Relaxed structures from a DFT study of C on O's site next to Ca on Hf's site in HfO2 (P21/c); at a 3-fold site of O

They can include metastable forms, forms that only their symmetry keeps from distorting, and reference structures, such as a clean host or a free molecule. Many lattices were held, and may come from another functional. Learned potentials proposed many of the starting structures, and made any amorphous part.

A supercell with the defect (1 C, 1 Ca, 31 Hf and 63 O atoms, charge -1, net moment 1 μB), relaxed in r2SCAN:
96
Lattice="1.7293 0 -10.4475 9.3624 0 5.2101 -5.1136 -10.3633 0.0068" pbc="T T T"
Hf 0.367 -2.399 -9.372
Hf -2.682 -10.262 -8.957
C -1.37 -8.58 -8.734
O 4.3 -0.876 -8.658
O -0.711 -5.906 -8.65
O 1.145 -9.025 -7.925
O 1.052 -3.811 -7.925
O 1.555 -6.489 -7.695
O 1.521 -1.326 -7.68
O -1.518 -9.168 -7.387
O 3.382 -4.264 -7.026
Hf 5.09 -5.393 -6.754
Hf 5.149 -0.218 -6.797
Hf -0.043 -5.365 -6.736
Hf 2.219 -7.994 -6.296
Hf 2.188 -2.794 -6.29
Hf 7.307 -2.805 -6.341
O 3.921 -6.915 -6.034
O -1.23 -6.848 -6.006
O 3.86 -1.592 -6.033
O 0.621 -9.108 -5.352
O 5.724 -3.867 -5.367
O 0.627 -3.918 -5.325
O 5.631 -9.206 -5.246
O 1.102 -6.439 -5.111
O 6.135 -6.336 -5.065
O 1.089 -1.252 -5.096
O 6.233 -1.234 -5.148
O -2.108 -8.753 -4.553
O 2.918 -8.618 -4.393
O 2.95 -3.457 -4.428
O 8.005 -3.415 -4.422
Hf 4.674 -2.355 -4.153
Hf -0.455 -7.56 -4.149
Hf 4.694 -7.566 -4.137
Hf -0.466 -2.386 -4.125
Hf -3.351 -10.145 -3.656
Hf 1.76 -10.141 -3.698
Hf 1.765 -4.974 -3.702
Hf 6.857 -4.942 -3.705
O -1.68 -6.128 -3.37
O 3.477 -6.059 -3.425
O 3.489 -0.902 -3.429
O 8.616 -0.841 -3.432
O 0.187 -9.03 -2.731
O 0.19 -3.865 -2.728
O 5.284 -3.836 -2.731
O 5.276 -9.038 -2.643
O 0.679 -6.526 -2.518
O 5.79 -6.495 -2.503
O 0.68 -1.367 -2.511
O 5.816 -1.343 -2.528
O -2.591 -9.591 -1.818
O 2.474 -9.514 -1.782
O 2.493 -4.339 -1.812
O 7.593 -4.297 -1.793
Hf -0.892 -5.442 -1.492
Hf 4.211 -5.404 -1.536
Hf 4.208 -0.212 -1.544
Hf 9.306 -0.207 -1.491
Hf 1.315 -7.974 -1.078
Hf 6.396 -7.933 -1.088
Hf 1.312 -2.831 -1.107
Hf 6.413 -2.807 -1.08
O 3.076 -6.929 -0.818
O 3.058 -1.769 -0.835
O 8.144 -1.737 -0.812
O -1.932 -6.901 -0.651
O -0.246 -9.097 -0.09
O 4.88 -9.091 -0.108
O -0.276 -3.932 -0.103
O 4.857 -3.949 -0.111
O 5.389 -6.457 0.083
O 0.398 -6.385 0.101
O 0.234 -1.338 0.07
O 5.353 -1.26 0.109
O 2.066 -8.633 0.809
O 2.066 -3.462 0.787
O 7.179 -3.476 0.81
Hf 3.79 -7.556 1.109
Hf 3.769 -2.361 1.065
Hf -1.245 -7.482 1.173
Hf 0.914 -10.137 1.51
Hf 5.986 -4.983 1.536
Hf 0.9 -4.937 1.53
O 2.564 -6.059 1.818
O 7.71 -0.896 1.789
O 4.367 -9.097 2.423
O 4.437 -3.803 2.487
O 4.851 -6.426 2.627
O 4.915 -1.312 2.709
O 1.655 -9.508 3.429
O 6.738 -4.341 3.429
Hf 8.493 -0.203 3.669
Ca 5.551 -7.932 4.15
O 7.288 -1.727 4.391

A supercell with the defect (1 C, 1 Ca, 31 Hf and 63 O atoms, charge -1, net moment 1 μB), relaxed in HSE06:
96
Lattice="1.7293 0 -10.4475 9.3624 0 5.2101 -5.1136 -10.3633 0.0068" pbc="T T T"
Hf -2.687 -10.264 -8.956
C -1.355 -8.608 -8.752
O -0.725 -5.924 -8.627
O 4.288 -0.899 -8.633
O 1.155 -9.026 -7.93
O 1.063 -3.814 -7.934
O 1.543 -6.487 -7.687
O 1.512 -1.324 -7.673
O -1.511 -9.157 -7.407
O 3.393 -4.249 -7.045
Hf 5.085 -5.394 -6.755
Hf 5.144 -0.22 -6.797
Hf -0.049 -5.364 -6.734
Hf 2.22 -7.996 -6.296
Hf 2.193 -2.795 -6.293
Hf 7.311 -2.806 -6.343
O 3.909 -6.899 -6.015
O -1.241 -6.835 -5.99
O 3.854 -1.582 -6.017
O 0.63 -9.106 -5.359
O 5.735 -3.866 -5.375
O 0.638 -3.915 -5.334
O 5.639 -9.209 -5.246
O 1.089 -6.44 -5.102
O 6.124 -6.335 -5.06
O 1.078 -1.254 -5.091
O 6.222 -1.236 -5.141
O -2.1 -8.765 -4.569
O 2.926 -8.633 -4.41
O 2.961 -3.475 -4.449
O 8.018 -3.436 -4.441
Hf 4.67 -2.356 -4.155
Hf 9.724 -2.401 -4.163
Hf -0.461 -7.56 -4.148
Hf 4.687 -7.565 -4.139
Hf -0.471 -2.383 -4.125
Hf -3.346 -10.144 -3.658
Hf 1.764 -10.141 -3.697
Hf 1.768 -4.972 -3.703
Hf 6.859 -4.943 -3.706
O -1.689 -6.142 -3.354
O 3.466 -6.074 -3.409
O 3.478 -0.923 -3.414
O 8.606 -0.858 -3.416
O 0.198 -9.032 -2.74
O 0.204 -3.863 -2.737
O 5.295 -3.838 -2.74
O 5.286 -9.039 -2.646
O 0.668 -6.523 -2.51
O 5.78 -6.496 -2.498
O 0.669 -1.362 -2.502
O 5.806 -1.341 -2.522
O -2.572 -9.572 -1.844
O 2.486 -9.497 -1.801
O 2.505 -4.32 -1.831
O 7.603 -4.278 -1.809
Hf -0.895 -5.442 -1.492
Hf 4.206 -5.403 -1.538
Hf 4.204 -0.213 -1.548
Hf 9.302 -0.206 -1.491
Hf 1.319 -7.974 -1.077
Hf 6.397 -7.93 -1.085
Hf 1.315 -2.83 -1.108
Hf 6.418 -2.807 -1.078
O 3.067 -6.912 -0.8
O 3.043 -1.747 -0.814
O 8.131 -1.716 -0.793
O -1.939 -6.876 -0.632
O -0.235 -9.096 -0.099
O 4.889 -9.089 -0.115
O -0.265 -3.93 -0.111
O 4.869 -3.949 -0.12
O 5.382 -6.462 0.086
O 0.393 -6.389 0.108
O 0.224 -1.341 0.079
O 5.342 -1.263 0.118
O 2.078 -8.651 0.79
O 2.079 -3.483 0.767
O 7.191 -3.491 0.792
Hf 3.786 -7.557 1.11
Hf 3.762 -2.359 1.067
Hf -1.248 -7.475 1.176
Hf 0.916 -10.136 1.51
Hf 5.99 -4.983 1.535
Hf 0.907 -4.938 1.528
O 2.55 -6.079 1.838
O 7.698 -0.911 1.808
O 4.375 -9.101 2.415
O 4.449 -3.802 2.478
O 4.841 -6.42 2.628
O 4.905 -1.308 2.718
O 1.667 -9.489 3.412
O 6.749 -4.324 3.409
Hf 8.487 -0.202 3.669
Ca 5.558 -7.929 4.148
O 7.277 -1.712 4.409

A supercell with the defect (1 C, 1 Ca, 31 Hf and 63 O atoms, charge -1, net moment 1 μB), relaxed in PBEsol:
96
Lattice="1.7293 0 -10.4475 9.3624 0 5.2101 -5.1136 -10.3633 0.0068" pbc="T T T"
Hf 0.371 -2.392 -9.371
Hf -2.688 -10.257 -8.956
C -1.364 -8.58 -8.71
O 4.299 -0.87 -8.656
O -0.716 -5.91 -8.65
O 1.141 -9.027 -7.921
O 1.051 -3.812 -7.924
O 1.555 -6.491 -7.697
O 1.521 -1.329 -7.684
O -1.51 -9.165 -7.388
O 3.383 -4.267 -7.028
Hf 5.091 -5.397 -6.755
Hf 5.155 -0.226 -6.793
Hf -0.041 -5.371 -6.736
Hf 2.218 -7.999 -6.295
Hf 2.187 -2.801 -6.291
Hf 7.308 -2.812 -6.341
O 3.921 -6.915 -6.032
O -1.232 -6.849 -6.007
O 3.861 -1.598 -6.033
O 5.726 -3.87 -5.364
O 0.623 -9.11 -5.346
O 0.627 -3.92 -5.324
O 5.636 -9.203 -5.249
O 1.101 -6.44 -5.113
O 6.138 -6.336 -5.07
O 1.088 -1.252 -5.099
O 6.234 -1.235 -5.148
O -2.106 -8.752 -4.556
O 2.924 -8.619 -4.394
O 2.952 -3.458 -4.429
O 8.01 -3.415 -4.423
Hf 4.677 -2.351 -4.153
Hf -0.454 -7.555 -4.149
Hf 4.702 -7.563 -4.137
Hf -0.465 -2.382 -4.125
Hf -3.353 -10.14 -3.659
Hf 1.759 -10.135 -3.697
Hf 1.764 -4.971 -3.703
Hf 6.853 -4.937 -3.706
O -1.681 -6.127 -3.37
O 3.476 -6.06 -3.425
O 3.487 -0.901 -3.43
O 8.615 -0.84 -3.43
O 0.187 -9.028 -2.728
O 0.191 -3.865 -2.727
O 5.284 -3.834 -2.728
O 5.275 -9.038 -2.641
O 0.678 -6.527 -2.521
O 5.789 -6.493 -2.506
O 0.68 -1.368 -2.514
O 5.815 -1.343 -2.529
O -2.591 -9.588 -1.822
O 2.476 -9.515 -1.783
O 2.494 -4.34 -1.813
O 7.594 -4.298 -1.794
Hf -0.889 -5.448 -1.491
Hf 4.211 -5.409 -1.536
Hf 4.208 -0.216 -1.545
Hf 9.308 -0.213 -1.49
Hf 1.31 -7.979 -1.078
Hf 6.392 -7.934 -1.088
Hf 1.309 -2.836 -1.109
Hf 6.409 -2.812 -1.08
O 3.074 -6.932 -0.818
O 3.054 -1.768 -0.834
O 8.141 -1.738 -0.811
O -1.934 -6.906 -0.651
O -0.247 -9.099 -0.088
O 4.88 -9.092 -0.107
O 4.856 -3.95 -0.109
O -0.276 -3.931 -0.102
O 5.388 -6.457 0.08
O 0.401 -6.382 0.096
O 0.235 -1.334 0.066
O 5.351 -1.26 0.108
O 2.065 -8.631 0.809
O 2.066 -3.46 0.786
O 7.18 -3.475 0.808
Hf 3.79 -7.553 1.108
Hf 3.768 -2.355 1.067
Hf -1.247 -7.482 1.175
Hf 0.911 -10.133 1.51
Hf 5.983 -4.978 1.535
Hf 0.896 -4.934 1.528
O 2.561 -6.06 1.818
O 7.709 -0.895 1.789
O 4.366 -9.096 2.423
O 4.437 -3.804 2.489
O 4.851 -6.43 2.626
O 4.917 -1.315 2.708
O 1.657 -9.508 3.427
O 6.74 -4.342 3.427
Hf 8.496 -0.207 3.667
Ca 5.55 -7.935 4.147
O 7.287 -1.726 4.392

A supercell with the defect (1 C, 1 Ca, 31 Hf and 63 O atoms, charge -1, net moment 1 μB), relaxed in RPBE:
96
Lattice="1.7293 0 -10.4475 9.3624 0 5.2101 -5.1136 -10.3633 0.0068" pbc="T T T"
Hf 0.373 -2.393 -9.371
Hf -2.674 -10.252 -8.964
C -1.386 -8.546 -8.711
O -0.69 -5.877 -8.691
O 4.325 -0.833 -8.702
O 1.132 -9.022 -7.92
O 1.036 -3.802 -7.913
O 1.571 -6.493 -7.705
O 1.541 -1.324 -7.691
O -1.519 -9.167 -7.378
O 3.363 -4.294 -6.991
Hf 5.097 -5.395 -6.754
Hf 5.158 -0.217 -6.802
Hf -0.039 -5.368 -6.74
Hf 2.219 -7.994 -6.294
Hf 2.184 -2.794 -6.287
Hf 7.305 -2.807 -6.338
O 3.947 -6.948 -6.067
O 3.869 -1.603 -6.061
O -1.219 -6.864 -6.025
O 5.708 -3.872 -5.356
O 0.608 -9.112 -5.343
O 0.613 -3.926 -5.316
O 5.625 -9.2 -5.247
O 6.248 -1.23 -5.158
O 1.118 -6.437 -5.123
O 6.158 -6.339 -5.073
O 1.102 -1.246 -5.103
O -2.12 -8.736 -4.53
O 2.9 -8.584 -4.359
O 2.929 -3.423 -4.393
O 7.981 -3.373 -4.383
Hf -0.451 -7.558 -4.15
Hf 4.677 -2.351 -4.151
Hf 4.705 -7.567 -4.135
Hf -0.463 -2.391 -4.126
Hf -3.357 -10.144 -3.65
Hf 1.757 -10.139 -3.697
Hf 1.762 -4.976 -3.701
Hf 6.854 -4.941 -3.705
O 3.5 -6.026 -3.459
O 3.508 -0.864 -3.455
O 8.639 -0.804 -3.464
O -1.668 -6.107 -3.391
O 0.171 -9.027 -2.72
O 0.17 -3.868 -2.718
O 5.267 -3.831 -2.719
O 5.263 -9.034 -2.635
O 0.693 -6.531 -2.529
O 5.802 -6.494 -2.508
O 0.693 -1.376 -2.523
O 5.832 -1.347 -2.537
O -2.625 -9.626 -1.771
O 2.467 -4.378 -1.777
O 7.571 -4.333 -1.763
O 2.45 -9.551 -1.746
Hf -0.891 -5.448 -1.489
Hf 4.212 -5.405 -1.535
Hf 4.207 -0.21 -1.541
Hf 9.309 -0.209 -1.491
Hf 1.309 -7.975 -1.079
Hf 6.392 -7.934 -1.086
Hf 1.308 -2.834 -1.108
Hf 6.408 -2.809 -1.081
O 3.096 -6.967 -0.853
O 3.083 -1.812 -0.871
O 8.169 -1.778 -0.849
O -1.916 -6.949 -0.687
O -0.262 -9.103 -0.081
O 4.867 -9.096 -0.098
O 4.841 -3.954 -0.1
O -0.293 -3.934 -0.092
O 5.398 -6.451 0.079
O 0.41 -6.377 0.089
O 0.249 -1.327 0.056
O 5.367 -1.257 0.098
O 2.041 -8.596 0.844
O 2.039 -3.423 0.823
O 7.157 -3.447 0.844
Hf 3.791 -7.555 1.11
Hf 3.772 -2.362 1.062
Hf -1.249 -7.492 1.164
Hf 0.911 -10.138 1.508
Hf 5.981 -4.985 1.54
Hf 0.891 -4.936 1.533
O 2.589 -6.02 1.782
O 7.734 -0.862 1.751
O 4.356 -9.088 2.436
O 4.419 -3.803 2.497
O 4.867 -6.443 2.63
O 4.929 -1.32 2.698
O 1.631 -9.547 3.464
O 6.712 -4.379 3.47
Hf 8.498 -0.204 3.667
Ca 5.548 -7.938 4.155
O 7.311 -1.763 4.356
